Relaxed surfaces of Pt3Si2 (P21/m)

Miller indices refer to the conventional cell with roughly a = 5.8 Å, b = 3.6 Å, c = 6.9 Å, beta = 93.0°. A slab's termination, or an adsorbate's site, needn't be the most stable one. Unless it was free, the lattice is the bulk crystal's, which may come from another functional.

A (100) slab (36 Pt and 24 Si atoms), relaxed in r2SCAN:
60
Lattice="6.8401 0 0 0 7.2699 0 0 0 32.3038" pbc="T T F"
Pt 5.054 2.472 7.579
Si 6.076 4.546 7.624
Pt 5.054 6.619 7.579
Si 2.977 2.656 8.5
Si 2.977 6.431 8.501
Si 6.459 0.91 8.623
Pt 0.688 2.994 8.759
Pt 0.687 6.096 8.761
Pt 2.313 0.909 10.233
Pt 2.433 4.544 10.25
Pt 4.444 2.691 10.437
Pt 4.444 6.398 10.437
Pt 6.452 0.91 11.074
Pt 6.415 4.543 11.124
Si 1.094 2.762 11.416
Si 1.093 6.327 11.415
Si 4.069 0.91 12.003
Si 4.122 4.544 11.989
Pt 1.898 0.913 13.096
Pt 1.942 4.543 13.106
Pt 5.471 6.372 13.148
Pt 5.469 2.718 13.152
Si 3.145 2.715 14.226
Si 3.144 6.374 14.221
Si 6.105 0.909 14.753
Si 6.086 4.547 14.757
Pt 0.862 2.735 15.053
Pt 0.867 6.355 15.05
Pt 4.802 2.726 15.89
Pt 4.799 6.364 15.883
Pt 2.753 0.912 16.37
Pt 2.757 4.544 16.377
Pt 6.693 0.903 17.207
Pt 6.688 4.552 17.21
Si 1.45 2.729 17.507
Si 1.469 6.361 17.503
Si 4.41 0.923 18.034
Si 4.411 4.534 18.039
Pt 2.086 0.92 19.108
Pt 2.084 4.536 19.112
Pt 5.657 2.725 19.164
Pt 5.613 6.365 19.154
Si 3.486 2.728 20.257
Si 3.433 6.364 20.271
Si 6.461 0.876 20.844
Si 6.463 4.581 20.845
Pt 1.14 6.364 21.136
Pt 1.103 2.728 21.186
Pt 3.111 0.947 21.823
Pt 3.111 4.51 21.823
Pt 5.242 2.729 22.027
Pt 5.122 6.364 22.01
Pt 0.027 0.644 23.501
Pt 0.028 4.811 23.499
Si 1.096 2.728 23.637
Si 4.578 0.982 23.76
Si 4.578 4.477 23.759
Si 1.479 6.362 24.636
Pt 2.501 1.166 24.681
Pt 2.501 4.289 24.681

A (100) slab (36 Pt and 24 Si atoms), relaxed in r2SCAN with the first 26 atoms held:
60
Lattice="6.8401 0 0 0 7.2699 0 0 0 31.7539" pbc="T T F"
Si 2.917 2.726 12.589
Si 2.917 6.361 12.589
Si 5.84 0.909 13.137
Si 5.84 4.544 13.137
Pt 0.605 2.726 13.399
Pt 0.605 6.361 13.399
Pt 4.566 2.726 14.274
Pt 4.566 6.361 14.274
Pt 2.512 0.909 14.715
Pt 2.512 4.544 14.715
Pt 6.473 0.909 15.59
Pt 6.473 4.544 15.59
Si 1.238 2.726 15.852
Si 1.238 6.361 15.852
Si 4.16 0.909 16.4
Si 4.16 4.544 16.4
Pt 1.903 0.909 17.509
Pt 5.412 2.726 17.507
Pt 1.903 4.544 17.509
Pt 5.412 6.361 17.507
Si 3.155 2.726 18.617
Si 3.155 6.361 18.617
Si 6.077 0.909 19.164
Si 6.077 4.544 19.164
Pt 0.842 2.726 19.427
Pt 0.842 6.361 19.427
Pt 6.464 3.307 6.703
Si 6.079 1.103 7.229
Pt 0.001 6.14 7.524
Si 4.86 4.743 7.736
Pt 4.212 7.002 7.722
Si 1.203 2.946 8.387
Pt 1.912 0.719 8.57
Pt 3.864 2.768 8.738
Pt 2.309 5.049 8.667
Pt 6.296 1.308 9.685
Pt 6.379 4.264 9.705
Si 0.604 6.42 9.885
Si 3.912 0.629 10.031
Si 3.909 4.534 10.464
Pt 5.335 6.388 11.402
Pt 1.923 0.847 11.475
Pt 5.204 2.799 11.62
Pt 1.786 4.59 11.551
Pt 4.82 2.727 20.269
Pt 4.801 6.361 20.298
Pt 2.762 0.944 20.727
Pt 2.762 4.51 20.727
Pt 6.805 0.964 21.573
Pt 6.804 4.489 21.573
Si 1.394 6.361 21.91
Si 1.47 2.726 22.101
Si 4.413 0.858 22.402
Si 4.413 4.595 22.402
Pt 5.415 2.726 23.294
Pt 5.629 6.362 23.308
Pt 2.196 0.717 23.597
Pt 2.196 4.736 23.597
Si 3.296 2.727 24.277
Si 3.646 6.361 24.484

A (10-1) slab (36 Pt and 24 Si atoms), relaxed in r2SCAN with the first 20 atoms held:
60
Lattice="7.2699 0 0 0 8.9399 0 0 0 26.995" pbc="T T F"
Pt 0.909 1.489 11.722
Pt 4.544 1.489 11.722
Si 2.726 3.196 11.74
Si 6.361 3.196 11.74
Pt 2.726 6.281 12.316
Pt 6.361 6.281 12.316
Pt 0.909 4.205 13.016
Pt 4.544 4.205 13.016
Si 2.726 8.696 13.018
Si 6.361 8.696 13.018
Pt 2.726 2.011 13.979
Pt 6.361 2.011 13.979
Si 0.909 6.459 13.977
Si 4.544 6.459 13.977
Pt 0.909 8.874 14.679
Pt 4.544 8.874 14.679
Si 0.909 3.019 15.255
Si 4.544 3.019 15.255
Pt 2.726 4.727 15.273
Pt 6.361 4.727 15.273
Si 2.443 6.133 7.086
Si 6.07 3.052 7.24
Pt 0.288 4.894 7.278
Pt 4.572 4.834 7.527
Si 6.126 7.03 7.513
Si 2.34 3.631 7.835
Pt 6.104 0.839 8.002
Pt 2.537 1.265 7.975
Pt 3.995 7.755 8.048
Pt 0.954 7.766 8.297
Si 0.694 1.303 9.341
Si 4.354 1.519 9.349
Pt 2.639 5.691 9.473
Pt 6.399 5.774 9.595
Pt 0.982 3.665 10.096
Pt 4.578 3.792 10.203
Si 4.502 6.934 10.429
Pt 2.761 8.606 10.629
Si 0.948 6.909 10.666
Pt 6.392 8.545 10.655
Pt 0.878 6.61 16.34
Si 6.322 8.246 16.329
Pt 4.508 6.549 16.366
Si 2.768 8.221 16.566
Pt 2.692 2.423 16.792
Pt 6.287 2.55 16.899
Pt 0.871 0.442 17.4
Pt 4.631 0.525 17.522
Si 2.916 4.696 17.646
Si 6.576 4.913 17.654
Pt 6.315 7.39 18.698
Pt 3.275 7.401 18.947
Pt 4.733 4.951 19.02
Pt 1.166 5.376 18.993
Si 4.93 2.584 19.16
Pt 2.698 1.381 19.468
Si 1.144 8.126 19.482
Pt 6.982 1.321 19.717
Si 1.2 3.164 19.755
Si 4.827 0.082 19.909

A (101) slab (18 Pt and 12 Si atoms), relaxed in r2SCAN:
30
Lattice="3.6349 0 0 0 9.2962 0 0 0 25.8576" pbc="T T F"
Pt 2.726 0.165 7.207
Si 2.726 2.478 7.259
Pt 0.909 4.002 7.454
Pt 0.909 7.115 7.497
Si 2.726 5.762 8.055
Si 0.909 9.215 8.692
Pt 2.726 1.492 9.748
Si 0.909 3.109 9.671
Pt 2.726 7.854 9.737
Pt 0.909 5.493 9.918
Pt 2.726 4.012 11.419
Si 2.726 6.371 11.701
Pt 0.909 1.71 11.856
Pt 0.909 8.035 11.881
Si 2.726 0.301 12.642
Si 0.909 3.788 13.216
Pt 2.726 2.378 14.001
Pt 2.726 5.35 13.977
Si 0.909 7.014 14.157
Pt 0.909 0.076 14.439
Pt 2.726 7.892 15.939
Pt 0.909 2.596 16.11
Pt 0.909 5.531 16.121
Si 2.726 0.98 16.187
Si 2.726 4.17 17.165
Si 0.909 7.622 17.802
Pt 2.726 0.086 18.404
Pt 2.726 6.269 18.36
Si 0.909 1.611 18.599
Pt 0.909 3.923 18.651

A (11-1) slab (24 Pt and 16 Si atoms), relaxed in r2SCAN with the first 16 atoms held:
40
Lattice="7.0425 0 0 -2.1068 7.4539 0 0 0 24.8675" pbc="T T F"
Si -0.023 2.241 10.632
Si 5.514 5.383 10.59
Pt 4.64 3.066 11.024
Pt 3.586 6.873 10.989
Si 3.314 0.244 11.38
Si 2.712 4.555 11.423
Pt 2.097 2.259 12.018
Pt -0.031 4.294 12.048
Pt 6.36 1.468 12.85
Pt -0.662 6.887 12.819
Si 3.638 6.626 13.444
Si 5.143 3.483 13.487
Pt 3.816 0.661 13.843
Pt 2.764 4.308 13.879
Si 1.437 1.486 14.235
Si 0.836 5.798 14.278
Pt 0.972 6.787 7.13
Si 3.223 7.17 7.512
Pt 3.026 4.885 7.646
Si 0.613 4.557 7.688
Si 1.494 0.852 7.753
Pt -1.419 5.582 8.236
Pt 6.335 1.607 8.324
Si 4.564 3.381 8.576
Pt 1.633 2.942 8.986
Pt 3.804 1.107 9.149
Pt 1.242 5.634 9.98
Pt 1.214 0.23 10.088
Pt 0.2 3.497 14.78
Pt 5.108 5.547 14.888
Pt 4.652 2.62 15.718
Pt -0.219 0.785 15.882
Si 3.892 0.346 16.292
Pt 2.122 2.12 16.543
Pt 0.726 5.599 16.631
Si -0.08 2.875 17.115
Pt 3.323 6.296 17.222
Si -1.306 6.624 17.179
Si 3.127 4.011 17.355
Pt 5.377 4.394 17.738

A (110) slab (48 Pt and 32 Si atoms), relaxed in r2SCAN with the first 36 atoms held:
80
Lattice="7.0425 0 0 -0.4614 13.6724 0 0 0 26.8251" pbc="T T F"
Pt 6.516 1.649 11.077
Pt 6.286 8.485 11.077
Pt 3.091 4.435 11.192
Pt 2.86 11.271 11.192
Pt 3.973 0.501 11.644
Pt 3.742 7.338 11.644
Si 0.347 3.937 11.651
Si 0.117 10.773 11.651
Si 4.588 2.836 12.062
Pt 0.963 6.271 12.069
Si 4.358 9.672 12.062
Pt 0.732 13.108 12.069
Pt 1.845 2.338 12.521
Pt 1.614 9.174 12.521
Pt 5.462 5.124 12.635
Pt 5.231 11.96 12.635
Si 3.083 5.709 13.335
Si 2.852 12.546 13.335
Si -0.023 1 13.49
Si -0.254 7.837 13.49
Pt 4.64 1.586 14.19
Pt 4.409 8.422 14.19
Pt 1.214 4.372 14.304
Pt 0.984 11.208 14.304
Pt 2.097 0.438 14.756
Si 5.514 3.873 14.763
Pt 1.866 7.274 14.756
Si 5.283 10.71 14.763
Si 2.712 2.773 15.175
Pt 6.129 6.208 15.182
Si 2.481 9.609 15.175
Pt 5.898 13.044 15.182
Pt -0.031 2.275 15.633
Pt -0.262 9.111 15.633
Pt 3.586 5.06 15.748
Pt 3.355 11.897 15.748
Si 4.016 7.373 7.8
Si 0.255 13.587 7.801
Pt 5.608 0.68 8.147
Pt 1.941 6.487 8.198
Pt 1.32 9.123 8.343
Pt 6.235 7.341 8.408
Pt 0.886 2.198 8.457
Si 5.728 3.008 8.529
Pt 4.37 5.044 8.496
Pt 4.852 11.663 8.462
Pt 2.51 13.428 8.459
Si 2.617 11.065 8.603
Si 2.2 4.186 8.845
Si 6.21 9.762 8.889
Pt 3.634 2.391 9.409
Pt -0.008 4.752 9.423
Pt 3.911 9.198 9.448
Pt 0.466 11.732 9.477
Si 1.894 0.928 10.298
Si 1.797 7.753 10.25
Si 5.245 13.116 10.264
Si 5.35 6.183 10.357
Si 4.521 7.363 16.468
Si 0.935 12.617 16.527
Si 4.626 0.43 16.561
Si 1.032 5.793 16.575
Pt 2.363 1.814 17.348
Pt 5.96 4.347 17.377
Pt 2.836 8.794 17.402
Pt 6.238 11.155 17.416
Si 3.661 3.784 17.936
Si 0.628 9.36 17.981
Si 0.212 2.48 18.222
Pt 5.502 8.502 18.329
Si 4.143 10.538 18.297
Pt 0.318 0.118 18.366
Pt 5.02 1.883 18.363
Pt 3.636 6.205 18.417
Pt 1.943 11.347 18.368
Pt 1.508 4.423 18.482
Pt 0.888 7.059 18.627
Pt 4.263 12.866 18.678
Si 5.855 6.173 19.025
Si 2.112 13.631 19.024
